Relaxed surfaces of BeGa2O4 (P21/m)

Miller indices refer to the conventional cell with roughly a = 7.8 Å, b = 2.9 Å, c = 7.8 Å, beta = 120.0°. A slab's termination, or an adsorbate's site, needn't be the most stable one. Unless it was free, the lattice is the bulk crystal's, which may come from another functional.

A (10-1) slab (4 Be, 8 Ga and 16 O atoms), relaxed in r2SCAN:
28
Lattice="3.0046 0 0 0 7.8353 0 0 0 26.0595" pbc="T T F"
O 0.751 0.125 7.321
O 2.253 5.32 7.527
O 0.751 3.162 7.645
Be 2.253 3.786 7.559
Ga 0.751 6.307 7.936
Ga 0.751 1.479 8.45
O 2.253 1.539 9.553
O 0.751 6.328 9.84
Ga 2.253 6.269 10.939
Ga 2.253 1.66 11.424
O 0.751 2.571 11.882
O 2.253 4.777 11.957
O 2.253 7.763 11.999
Be 0.751 4.137 12.421
Be 2.253 7.618 13.638
O 0.751 3.992 14.061
O 0.751 6.979 14.102
O 2.253 1.349 14.177
Ga 0.751 2.26 14.636
Ga 0.751 5.486 15.12
O 2.253 5.427 16.22
O 0.751 2.381 16.507
Ga 2.253 2.441 17.609
Ga 2.253 5.448 18.123
O 2.253 0.758 18.414
Be 0.751 0.134 18.5
O 0.751 6.435 18.532
O 2.253 3.795 18.739

A (001) slab (4 Be, 8 Ga and 16 O atoms), relaxed in r2SCAN:
28
Lattice="3.0046 0 0 0 7.7402 0 0 0 27.3055" pbc="T T F"
O 0.751 6.467 6.949
Ga 2.253 6.541 7.847
Be 2.253 1.718 8.932
O 0.751 2.404 8.907
O 2.253 5.065 9.145
O 2.253 0.188 9.157
Ga 0.751 4.122 9.593
Ga 2.253 7.655 10.966
O 0.751 3.833 11.415
O 0.751 6.726 11.531
O 2.253 1.611 11.628
Be 0.751 2.315 12.015
Ga 0.751 5.192 12.622
O 2.253 5.248 13.641
O 0.751 2.492 13.665
Ga 2.253 2.548 14.683
Be 2.253 5.426 15.29
O 0.751 6.129 15.677
O 2.253 1.015 15.774
O 2.253 3.907 15.891
Ga 0.751 0.085 16.34
Ga 2.253 3.618 17.713
O 0.751 7.552 18.149
O 0.751 2.675 18.161
O 2.253 5.336 18.399
Be 0.751 6.022 18.374
Ga 0.751 1.199 19.459
O 2.253 1.273 20.356
